Relaxed structures from a DFT study of Al(CH3)3 adsorbed on Al/Ni-terminated NiAl(110) precovered with 3.2 CH2CHCH2 per nm²

They can include metastable forms and reference structures, such as a clean host or a free molecule. Learned potentials proposed many of the starting structures, and made any amorphous part.

A slab (Al33C12H24Ni32), relaxed in rev-vdW-DF2 with the first 32 atoms held:
101
Lattice="9.9787 0 0 -3.3262 9.408 0 0 0 25" pbc="T T F"
Ni 0 0 6
Al 2.495 0 6
Ni 4.989 0 6
Al 7.484 0 6
Al -0.832 2.352 6
Ni 1.663 2.352 6
Al 4.158 2.352 6
Ni 6.652 2.352 6
Ni -1.663 4.704 6
Al 0.832 4.704 6
Ni 3.326 4.704 6
Al 5.821 4.704 6
Al -2.495 7.056 6
Ni 0 7.056 6
Al 2.495 7.056 6
Ni 4.989 7.056 6
Al 0.832 1.176 8.037
Ni 3.326 1.176 8.037
Al 5.821 1.176 8.037
Ni 8.316 1.176 8.037
Ni 0 3.528 8.037
Al 2.495 3.528 8.037
Ni 4.989 3.528 8.037
Al 7.484 3.528 8.037
Al -0.832 5.88 8.037
Ni 1.663 5.88 8.037
Al 4.158 5.88 8.037
Ni 6.653 5.88 8.037
Ni -1.663 8.232 8.037
Al 0.832 8.232 8.037
Ni 3.326 8.232 8.037
Al 5.821 8.232 8.037
Al 2.514 0.005 10.029
Ni 1.662 2.346 10.007
Al 9.124 2.341 10.03
Ni 4.994 7.064 10.007
Ni 1.688 9.372 10.039
Ni 0.011 0.028 10.074
Al 7.511 0.015 10.06
Ni 6.624 2.329 10.067
Al 4.147 2.351 10.082
Al 0.838 4.743 10.097
Ni 3.305 4.694 10.059
Al 5.794 4.682 10.052
Ni -1.665 4.767 10.094
Al 2.486 7.05 10.093
Al -2.487 7.072 10.077
Ni 0 7.044 10.165
Ni -0.038 3.489 11.903
Al 5.759 1.143 12.03
Al 7.474 3.538 11.972
Al 4.134 5.91 11.989
Ni 6.532 5.87 12.044
Al 5.867 8.188 12.039
Ni -1.63 8.347 11.999
Ni 3.271 1.119 12.06
Al 0.832 1.221 12.127
Al 2.479 3.489 12.078
Al 0.866 8.258 12.127
Ni 3.442 8.29 12.061
Ni 8.29 1.278 12.19
Ni 5.006 3.432 12.204
Al -0.926 5.905 12.23
Ni 1.739 5.876 12.219
C 4.285 8.532 13.94
C 6.048 4.136 14.049
C 6.04 5.599 14.002
C 7.569 0.587 14.089
C 8.733 1.377 14.214
C 4.888 3.355 14.248
C -0.415 5.487 14.194
C 2.119 5.486 14.233
C 0.885 6.163 14.218
H 7.023 3.664 14.264
H 5.27 8.145 14.274
H 6.612 1.019 14.408
H -0.321 4.406 14.379
H 5.093 6.001 14.398
H -2.396 7.794 14.446
H 9.662 0.878 14.499
H 2.093 4.436 14.53
H 6.864 6.068 14.548
H 0.875 7.224 14.492
H 3.521 7.998 14.524
H 4.985 2.334 14.613
H 8.648 2.388 14.617
H 4 3.863 14.62
H 2.996 6.03 14.592
Al 2.589 0.451 14.824
H -1.156 5.936 14.867
H 1.088 2.688 15.067
H 1.829 8.983 15.069
C -2.029 8.394 15.291
C 1.862 2.142 15.626
C 4.366 0.04 15.676
H -2.91 8.804 15.815
H 2.647 2.858 15.914
H -1.532 7.707 15.999
H 4.803 0.938 16.145
H 0.824 8.742 16.5
H 1.387 1.805 16.567

A slab (Al33C12H24Ni32), relaxed in rev-vdW-DF2 with the first 32 atoms held:
101
Lattice="9.9787 0 0 -3.3262 9.408 0 0 0 25" pbc="T T F"
Ni 0 0 6
Al 2.495 0 6
Ni 4.989 0 6
Al 7.484 0 6
Al -0.832 2.352 6
Ni 1.663 2.352 6
Al 4.158 2.352 6
Ni 6.652 2.352 6
Ni -1.663 4.704 6
Al 0.832 4.704 6
Ni 3.326 4.704 6
Al 5.821 4.704 6
Al -2.495 7.056 6
Ni 0 7.056 6
Al 2.495 7.056 6
Ni 4.989 7.056 6
Al 0.832 1.176 8.037
Ni 3.326 1.176 8.037
Al 5.821 1.176 8.037
Ni 8.316 1.176 8.037
Ni 0 3.528 8.037
Al 2.495 3.528 8.037
Ni 4.989 3.528 8.037
Al 7.484 3.528 8.037
Al -0.832 5.88 8.037
Ni 1.663 5.88 8.037
Al 4.158 5.88 8.037
Ni 6.653 5.88 8.037
Ni -1.663 8.232 8.037
Al 0.832 8.232 8.037
Ni 3.326 8.232 8.037
Al 5.821 8.232 8.037
Al 2.516 0.005 10.03
Ni 1.664 2.346 10.007
Al 9.126 2.341 10.03
Al 5.794 4.681 10.05
Ni 4.994 7.064 10.007
Ni 1.69 9.371 10.04
Ni 0.013 0.027 10.075
Al 7.513 0.015 10.06
Al 4.149 2.35 10.083
Ni 6.624 2.327 10.065
Al 0.838 4.742 10.099
Ni 3.304 4.693 10.059
Ni -1.665 4.767 10.092
Al 2.487 7.048 10.095
Al -2.486 7.073 10.075
Ni 0.003 7.045 10.164
Ni -0.037 3.487 11.907
Al 5.761 1.141 12.033
Al 7.473 3.537 11.969
Al 4.136 5.908 11.99
Ni 6.534 5.87 12.036
Al 5.867 8.187 12.04
Ni -1.627 8.343 12.002
Ni 3.274 1.118 12.061
Al 0.836 1.22 12.125
Al 2.482 3.487 12.077
Al 0.871 8.256 12.13
Ni 3.446 8.288 12.06
Ni 8.292 1.282 12.193
Ni 5.009 3.43 12.204
Al -0.925 5.902 12.221
Ni 1.74 5.875 12.226
C 4.32 8.527 13.93
C 6.05 4.152 14.046
C 6.019 5.615 13.991
C 7.585 0.581 14.09
C 8.741 1.382 14.217
C 4.901 3.357 14.248
C -0.424 5.426 14.177
C 2.108 5.478 14.241
C 0.861 6.129 14.224
H 7.032 3.696 14.264
H -0.304 4.342 14.333
H 5.312 8.153 14.259
H 6.624 0.998 14.414
H 5.06 5.999 14.378
H -2.298 7.753 14.393
H -0.302 0.893 14.499
H 2.103 4.424 14.53
H 6.827 6.105 14.543
H 0.825 7.187 14.506
H 3.568 7.979 14.515
H 5.011 2.339 14.616
H 8.645 2.39 14.624
H 4.007 3.856 14.62
H 2.971 6.037 14.61
Al 2.636 0.443 14.802
H -1.181 5.838 14.856
H 1.116 2.66 15.096
H 1.846 8.896 15.082
C -1.969 8.365 15.245
C 1.901 2.114 15.639
C 4.407 0.021 15.664
H -2.873 8.758 15.741
H 2.679 2.835 15.932
H -1.477 7.692 15.971
H 4.887 0.92 16.087
H 0.836 8.779 16.525
H 1.439 1.756 16.579

A slab (Al33C12H24Ni32), relaxed in rev-vdW-DF2 with the first 32 atoms held:
101
Lattice="9.9787 0 0 -3.3262 9.408 0 0 0 25" pbc="T T F"
Ni 0 0 6
Al 2.495 0 6
Ni 4.989 0 6
Al 7.484 0 6
Al -0.832 2.352 6
Ni 1.663 2.352 6
Al 4.158 2.352 6
Ni 6.652 2.352 6
Ni -1.663 4.704 6
Al 0.832 4.704 6
Ni 3.326 4.704 6
Al 5.821 4.704 6
Al -2.495 7.056 6
Ni 0 7.056 6
Al 2.495 7.056 6
Ni 4.989 7.056 6
Al 0.832 1.176 8.037
Ni 3.326 1.176 8.037
Al 5.821 1.176 8.037
Ni 8.316 1.176 8.037
Ni 0 3.528 8.037
Al 2.495 3.528 8.037
Ni 4.989 3.528 8.037
Al 7.484 3.528 8.037
Al -0.832 5.88 8.037
Ni 1.663 5.88 8.037
Al 4.158 5.88 8.037
Ni 6.653 5.88 8.037
Ni -1.663 8.232 8.037
Al 0.832 8.232 8.037
Ni 3.326 8.232 8.037
Al 5.821 8.232 8.037
Al 7.485 0.025 10.026
Ni 8.303 4.711 9.993
Al 2.481 7.043 10.012
Ni 5.017 7.066 9.968
Ni 1.642 9.387 10.041
Ni 9.967 0.025 10.147
Ni 6.637 2.337 10.057
Al 9.128 2.335 10.074
Ni 1.659 2.353 10.096
Al 4.163 2.404 10.085
Al 0.829 4.713 10.088
Al 5.786 4.692 10.057
Al -2.474 7.102 10.057
Ni -0.008 7.093 10.089
Al -0.873 9.375 10.072
Ni 3.292 4.681 10.171
Ni 3.318 1.153 11.89
Ni 6.672 5.941 11.947
Ni 3.317 8.252 11.876
Ni -0.054 3.528 11.997
Al 7.44 3.588 12.013
Al -0.858 5.834 12.036
Ni 1.673 5.991 12.024
Al 4.204 5.955 12.018
Al 0.858 1.186 12.124
Al 5.721 1.201 12.086
Ni 8.119 1.16 12.14
Al 5.751 8.214 12.064
Al 2.438 3.546 12.237
Ni 5.007 3.62 12.224
Al 0.802 8.256 12.201
Ni -1.742 8.21 12.309
C 0.118 2.009 13.897
H 1.835 6.104 13.862
H -0.191 3.079 13.977
C 1.396 7.145 13.957
C 8.945 1.116 14.081
C 7.632 1.608 14.123
Al 7.436 6.718 14.207
C 5.231 3.465 14.318
C 2.723 3.588 14.294
C 4.041 4.196 14.269
H -0.594 9.329 14.282
H 9.137 0.103 14.444
H 7.527 2.669 14.359
H 4.108 5.287 14.393
H 3.374 7.943 14.429
C -1.469 8.671 14.39
H 6.843 0.974 14.534
H 0.443 7.002 14.475
H 0.941 1.855 14.604
H 6.133 4.007 14.597
H 5.166 2.434 14.674
H 2.766 2.553 14.66
H -0.415 5.046 14.737
H 1.947 4.17 14.805
C 2.328 7.961 14.766
H -2.264 9.27 14.847
C -1.344 5.416 15.197
H -1.131 7.971 15.184
H 5.167 7.736 15.275
H 8.031 4.526 15.447
C 6.009 7.09 15.555
C 2.008 8.697 15.844
H 5.574 6.136 15.9
H -1.068 5.876 16.165
H 0.984 8.757 16.22
H 6.492 7.547 16.438
H 2.772 9.239 16.405

A slab (Al33C12H24Ni32), relaxed in rev-vdW-DF2 with the first 32 atoms held:
101
Lattice="9.9787 0 0 -3.3262 9.408 0 0 0 25" pbc="T T F"
Ni 0 0 6
Al 2.495 0 6
Ni 4.989 0 6
Al 7.484 0 6
Al -0.832 2.352 6
Ni 1.663 2.352 6
Al 4.158 2.352 6
Ni 6.652 2.352 6
Ni -1.663 4.704 6
Al 0.832 4.704 6
Ni 3.326 4.704 6
Al 5.821 4.704 6
Al -2.495 7.056 6
Ni 0 7.056 6
Al 2.495 7.056 6
Ni 4.989 7.056 6
Al 0.832 1.176 8.037
Ni 3.326 1.176 8.037
Al 5.821 1.176 8.037
Ni 8.316 1.176 8.037
Ni 0 3.528 8.037
Al 2.495 3.528 8.037
Ni 4.989 3.528 8.037
Al 7.484 3.528 8.037
Al -0.832 5.88 8.037
Ni 1.663 5.88 8.037
Al 4.158 5.88 8.037
Ni 6.653 5.88 8.037
Ni -1.663 8.232 8.037
Al 0.832 8.232 8.037
Ni 3.326 8.232 8.037
Al 5.821 8.232 8.037
Ni 4.977 0.022 10
Al 7.505 0.011 10.046
Ni 6.673 2.345 10.036
Al 5.782 4.675 10.045
Al 2.485 7.073 10.004
Ni 4.976 7.052 10.005
Ni -3.324 9.403 10.049
Al -0.825 2.357 10.092
Ni 1.694 2.352 10.055
Al 4.17 2.375 10.087
Ni -1.662 4.723 10.096
Al 0.796 4.682 10.101
Ni 3.329 4.705 10.058
Ni -0.043 7.029 10.149
Al -2.48 7.08 10.097
Al -0.818 9.394 10.095
Ni 6.577 5.85 11.9
Ni 1.707 5.964 11.923
Al 0.879 1.147 11.985
Al 5.846 1.127 12.007
Al 7.416 3.549 12.022
Ni 3.308 8.233 11.951
Ni 3.388 1.249 12.116
Ni 8.288 1.178 12.136
Al 2.424 3.613 12.055
Al 4.131 5.948 12.129
Al 5.776 8.212 12.074
Al 0.853 8.272 12.077
Ni 4.951 3.578 12.244
Ni -1.719 8.286 12.213
Ni -0.022 3.38 12.265
Al -0.818 5.824 12.253
C 3.806 1.482 14.106
C 8.455 1.494 14.153
C -0.971 2.849 14.204
C 3.997 2.934 14.157
C -1.083 7.711 14.214
C -2.268 8.474 14.222
C 0.414 3.142 14.283
C 5.245 3.587 14.295
C -1.042 6.246 14.274
H 3.106 3.539 14.385
H -0.147 8.238 14.441
H 9.126 0.708 14.524
H 4.678 0.928 14.492
H 8.312 3.657 14.467
H 6.787 7.973 14.533
H 1.129 0.102 14.562
H 2.906 1.139 14.636
H 7.437 1.394 14.552
H 1.082 2.318 14.558
H 6.093 2.984 14.63
H -1.986 5.815 14.642
H 0.717 4.105 14.694
H 5.256 4.614 14.665
H -0.184 5.872 14.848
H 3.912 8.164 15.088
C 4.28 8.156 16.132
H 5.11 7.431 16.178
H 3.456 7.744 16.741
Al 8.111 0.553 16.762
H 5.72 1.635 16.767
H 0.724 0.239 16.975
H 0.291 1.966 17.069
H 6.96 2.87 17.103
C 6.683 1.816 17.272
C -0.028 0.95 17.353
H 6.488 1.721 18.355
H 0.025 0.909 18.456

A slab (Al33C12H24Ni32), relaxed in rev-vdW-DF2 with the first 32 atoms held:
101
Lattice="9.9787 0 0 -3.3262 9.408 0 0 0 25" pbc="T T F"
Ni 0 0 6
Al 2.495 0 6
Ni 4.989 0 6
Al 7.484 0 6
Al -0.832 2.352 6
Ni 1.663 2.352 6
Al 4.158 2.352 6
Ni 6.652 2.352 6
Ni -1.663 4.704 6
Al 0.832 4.704 6
Ni 3.326 4.704 6
Al 5.821 4.704 6
Al -2.495 7.056 6
Ni 0 7.056 6
Al 2.495 7.056 6
Ni 4.989 7.056 6
Al 0.832 1.176 8.037
Ni 3.326 1.176 8.037
Al 5.821 1.176 8.037
Ni 8.316 1.176 8.037
Ni 0 3.528 8.037
Al 2.495 3.528 8.037
Ni 4.989 3.528 8.037
Al 7.484 3.528 8.037
Al -0.832 5.88 8.037
Ni 1.663 5.88 8.037
Al 4.158 5.88 8.037
Ni 6.653 5.88 8.037
Ni -1.663 8.232 8.037
Al 0.832 8.232 8.037
Ni 3.326 8.232 8.037
Al 5.821 8.232 8.037
Ni 4.977 0.023 10.005
Al 7.501 0.008 10.05
Ni 6.67 2.34 10.031
Al 5.782 4.676 10.044
Al 2.486 7.077 10.01
Ni 4.975 7.056 10.004
Ni 6.651 9.4 10.05
Al -0.828 2.354 10.089
Ni 1.691 2.353 10.054
Al 4.17 2.379 10.085
Ni -1.66 4.721 10.103
Al 0.797 4.684 10.097
Ni 3.329 4.712 10.063
Ni -0.042 7.033 10.145
Al -2.482 7.078 10.097
Al -0.821 9.395 10.089
Ni 6.572 5.847 11.902
Ni 1.703 5.961 11.929
Al 0.871 1.148 11.986
Al 5.842 1.13 12.011
Al 7.409 3.544 12.018
Ni 3.306 8.235 11.972
Ni 3.379 1.246 12.097
Ni 8.277 1.181 12.143
Al 2.423 3.611 12.053
Al 4.135 5.954 12.128
Al 5.772 8.216 12.078
Al 0.853 8.271 12.079
Ni -0.017 3.384 12.243
Al -0.816 5.824 12.244
Ni -1.712 8.295 12.198
Ni 4.945 3.58 12.251
C 3.774 1.472 14.083
C 3.961 2.923 14.143
C 8.402 1.47 14.162
C 8.95 2.821 14.181
C -1.166 6.231 14.249
C -1.126 7.697 14.204
C -2.271 8.519 14.193
C 0.355 3.129 14.265
C 5.209 3.572 14.304
H 3.067 3.525 14.366
H 8.251 3.638 14.41
H 1.162 0.143 14.538
H 4.648 0.924 14.465
H 7.821 5.85 14.537
H 6.759 8.061 14.487
H -0.166 8.17 14.452
H 9.062 0.713 14.6
H 2.877 1.124 14.614
H 7.403 1.387 14.601
H 1.023 2.311 14.558
H 6.053 2.964 14.645
H 0.647 4.091 14.683
H 5.218 4.598 14.676
H -0.378 5.799 14.879
H 2.053 5.787 14.854
C 2.286 5.844 15.933
H 5.773 6.607 15.904
H 2.831 4.927 16.21
Al 3.334 7.472 16.272
H 6.231 0.646 16.394
H 1.329 5.851 16.48
H 1.355 9.172 16.469
C 5.266 7.3 16.596
H 5.818 8.251 16.599
C 2.415 9.14 16.764
H 5.388 6.861 17.605
H 2.436 9.211 17.868

A slab (Al33C12H24Ni32), relaxed in rev-vdW-DF2 with the first 32 atoms held:
101
Lattice="9.9787 0 0 -3.3262 9.408 0 0 0 25" pbc="T T F"
Ni 0 0 6
Al 2.495 0 6
Ni 4.989 0 6
Al 7.484 0 6
Al -0.832 2.352 6
Ni 1.663 2.352 6
Al 4.158 2.352 6
Ni 6.652 2.352 6
Ni -1.663 4.704 6
Al 0.832 4.704 6
Ni 3.326 4.704 6
Al 5.821 4.704 6
Al -2.495 7.056 6
Ni 0 7.056 6
Al 2.495 7.056 6
Ni 4.989 7.056 6
Al 0.832 1.176 8.037
Ni 3.326 1.176 8.037
Al 5.821 1.176 8.037
Ni 8.316 1.176 8.037
Ni 0 3.528 8.037
Al 2.495 3.528 8.037
Ni 4.989 3.528 8.037
Al 7.484 3.528 8.037
Al -0.832 5.88 8.037
Ni 1.663 5.88 8.037
Al 4.158 5.88 8.037
Ni 6.653 5.88 8.037
Ni -1.663 8.232 8.037
Al 0.832 8.232 8.037
Ni 3.326 8.232 8.037
Al 5.821 8.232 8.037
Ni -0.001 0.001 10.05
Ni 5.016 0.032 10.04
Ni 1.685 2.347 10.035
Al 2.499 7.062 9.99
Ni 5 7.058 9.989
Al 7.512 0.008 10.058
Ni 6.651 2.312 10.097
Al -0.83 2.359 10.086
Al 4.182 2.37 10.094
Ni -1.648 4.72 10.086
Al 0.813 4.661 10.089
Ni 3.345 4.7 10.056
Al 5.802 4.679 10.051
Ni -0.039 6.997 10.102
Al -2.47 7.085 10.1
Al -0.817 9.372 10.062
Ni 1.72 5.924 11.89
Ni 6.613 5.871 11.914
Ni 3.331 8.193 11.935
Al 0.889 1.142 11.988
Ni 3.35 1.133 11.979
Al 7.427 3.562 12.02
Al 0.875 8.19 12.014
Ni 8.318 1.182 12.119
Al 2.47 3.566 12.059
Al 4.162 5.954 12.107
Al 5.795 8.211 12.088
Al 5.853 1.092 12.155
Ni 0.016 3.399 12.24
Ni 4.925 3.652 12.228
Al -0.802 5.821 12.241
Ni -1.668 8.303 12.223
C 4.794 1.418 13.946
H 3.692 1.21 13.987
C 8.465 1.52 14.129
C 4.019 3.805 14.124
C 5.062 2.849 14.176
C -0.962 2.876 14.163
C -0.992 7.733 14.216
C 0.421 3.175 14.26
H 3.005 3.429 14.326
C -1.053 6.271 14.258
C -2.113 8.586 14.253
H 8.318 3.691 14.403
H -0.01 8.184 14.418
H 1.374 0.213 14.568
H 5.287 0.72 14.641
H 9.136 0.77 14.563
H 7.478 1.439 14.596
H 1.082 2.35 14.553
H 4.187 4.788 14.566
H -2.034 5.899 14.584
H 6.911 8.163 14.58
H 6.004 3.129 14.657
H 0.722 4.14 14.67
H -0.242 5.831 14.85
H 2.066 6.34 14.903
H 5.836 6.128 15.169
C 2.202 6.467 15.993
C 5.581 6.362 16.218
Al 3.903 7.393 16.337
H 2.187 5.46 16.444
H 1.329 7.022 16.373
H 6.388 0.426 16.738
H 5.476 5.392 16.735
H 6.447 6.884 16.654
H 8.165 0.365 16.871
C 3.911 9.217 17.07
H 3.821 9.136 18.17

A slab (Al33C12H24Ni32), relaxed in rev-vdW-DF2 with the first 32 atoms held:
101
Lattice="9.9787 0 0 -3.3262 9.408 0 0 0 30" pbc="T T F"
Ni 0 0 6
Al 2.495 0 6
Ni 4.989 0 6
Al 7.484 0 6
Al -0.832 2.352 6
Ni 1.663 2.352 6
Al 4.158 2.352 6
Ni 6.652 2.352 6
Ni -1.663 4.704 6
Al 0.832 4.704 6
Ni 3.326 4.704 6
Al 5.821 4.704 6
Al -2.495 7.056 6
Ni 0 7.056 6
Al 2.495 7.056 6
Ni 4.989 7.056 6
Al 0.832 1.176 8.037
Ni 3.326 1.176 8.037
Al 5.821 1.176 8.037
Ni 8.316 1.176 8.037
Ni 0 3.528 8.037
Al 2.495 3.528 8.037
Ni 4.989 3.528 8.037
Al 7.484 3.528 8.037
Al -0.832 5.88 8.037
Ni 1.663 5.88 8.037
Al 4.158 5.88 8.037
Ni 6.653 5.88 8.037
Ni -1.663 8.232 8.037
Al 0.832 8.232 8.037
Ni 3.326 8.232 8.037
Al 5.821 8.232 8.037
Ni 4.969 0.025 10.006
Al 7.497 0.012 10.047
Ni 6.667 2.346 10.033
Al 5.78 4.678 10.048
Al 2.483 7.076 10.005
Ni 4.975 7.057 10.007
Al -0.832 2.354 10.086
Ni 1.688 2.353 10.051
Al 4.164 2.377 10.092
Ni -1.661 4.723 10.103
Al 0.796 4.687 10.097
Ni 3.33 4.712 10.06
Ni -0.045 7.034 10.148
Al -2.482 7.082 10.1
Al -0.826 9.396 10.098
Ni 6.649 9.4 10.051
Ni 6.574 5.856 11.905
Ni 1.702 5.968 11.925
Al 5.835 1.137 12.01
Al 0.866 1.154 11.986
Al 7.405 3.554 12.025
Ni 3.297 8.238 11.956
Ni 3.368 1.248 12.121
Ni 8.267 1.186 12.136
Al 2.421 3.617 12.05
Al 4.129 5.955 12.132
Al 5.765 8.221 12.082
Al 0.844 8.277 12.078
Ni -0.023 3.392 12.219
Ni -1.735 8.291 12.228
Ni 4.94 3.577 12.258
Al -0.824 5.834 12.257
C 3.722 1.494 14.119
C 8.383 1.459 14.158
C 8.92 2.813 14.165
C 3.941 2.941 14.165
C 0.324 3.132 14.241
C -1.089 7.719 14.227
C -2.296 8.446 14.244
C 5.199 3.57 14.313
C -1 6.255 14.283
H 3.059 3.563 14.381
H 8.214 3.628 14.381
H -0.17 8.275 14.448
H 4.579 0.926 14.517
H 6.771 7.914 14.54
H 1.064 0.076 14.585
H 9.051 0.709 14.593
H 2.806 1.174 14.633
H 7.386 1.367 14.602
H 0.997 2.325 14.555
H 0.605 4.106 14.637
H 6.033 2.95 14.656
H 5.227 4.599 14.677
H -1.914 5.791 14.685
H -0.109 5.913 14.826
H 1.46 4.245 16.896
H 3.051 4.982 17.112
H 2.886 3.226 17.228
C 2.391 4.176 17.481
H -0.122 5.789 19.247
Al 2.064 4.396 19.409
C 0.644 5.61 20.017
H 1.071 6.595 20.275
H 4.206 3.301 20.374
C 3.163 3.418 20.709
H 2.768 2.395 20.841
H 0.139 5.248 20.926
H 3.173 3.883 21.705

A slab (Al32C9H15Ni32), relaxed in rev-vdW-DF2 with the first 32 atoms held:
88
Lattice="9.9787 0 0 -3.3262 9.408 0 0 0 25" pbc="T T F"
Ni 0 0 6
Al 2.495 0 6
Ni 4.989 0 6
Al 7.484 0 6
Al -0.832 2.352 6
Ni 1.663 2.352 6
Al 4.158 2.352 6
Ni 6.652 2.352 6
Ni -1.663 4.704 6
Al 0.832 4.704 6
Ni 3.326 4.704 6
Al 5.821 4.704 6
Al -2.495 7.056 6
Ni 0 7.056 6
Al 2.495 7.056 6
Ni 4.989 7.056 6
Al 0.832 1.176 8.037
Ni 3.326 1.176 8.037
Al 5.821 1.176 8.037
Ni 8.316 1.176 8.037
Ni 0 3.528 8.037
Al 2.495 3.528 8.037
Ni 4.989 3.528 8.037
Al 7.484 3.528 8.037
Al -0.832 5.88 8.037
Ni 1.663 5.88 8.037
Al 4.158 5.88 8.037
Ni 6.653 5.88 8.037
Ni -1.663 8.232 8.037
Al 0.832 8.232 8.037
Ni 3.326 8.232 8.037
Al 5.821 8.232 8.037
Ni 0.012 0.023 10.035
Al 2.517 0.004 10.005
Al 9.132 2.323 10.05
Ni 1.663 2.351 10.009
Ni 4.98 7.058 10.013
Ni 1.703 9.384 10.018
Al 7.512 0.008 10.08
Ni 6.645 2.345 10.066
Al 4.163 2.374 10.067
Ni -1.662 4.74 10.09
Al 0.843 4.737 10.103
Ni 3.309 4.705 10.066
Al 5.801 4.686 10.071
Al 7.482 7.042 10.074
Al 2.479 7.054 10.105
Ni -0.009 7.02 10.158
Ni -0.022 3.486 11.914
Ni -1.623 8.328 11.925
Ni 3.311 1.15 11.963
Al 5.773 1.152 12.012
Al 7.505 3.517 12.003
Al 4.124 5.929 12.007
Al 5.91 8.195 12.009
Al 0.854 1.193 12.141
Al 2.475 3.488 12.09
Ni 6.514 5.849 12.098
Al 0.853 8.268 12.089
Ni 3.424 8.286 12.118
Ni 8.31 1.204 12.24
Ni 5.007 3.449 12.232
Al -0.924 5.898 12.264
Ni 1.718 5.857 12.251
C 5.98 4.098 14.113
C 6.045 5.563 14.066
C 3.892 8.549 14.091
C 7.457 0.589 14.159
C 0.896 6.356 14.246
C 8.735 1.184 14.278
C 4.785 3.356 14.276
H 6.931 3.581 14.327
C 1.984 5.467 14.296
C -0.516 5.961 14.294
H 6.587 1.21 14.411
H 1.107 7.418 14.435
H 5.123 6.017 14.461
H 4.761 7.983 14.463
H 9.577 0.543 14.562
H 4.836 2.322 14.625
H 3.9 3.885 14.632
H 1.778 4.437 14.606
H 2.947 5.859 14.632
H 6.906 5.992 14.591
H 2.993 8.233 14.637
H 8.813 2.207 14.651
H -0.675 4.97 14.745
H -1.154 6.723 14.761
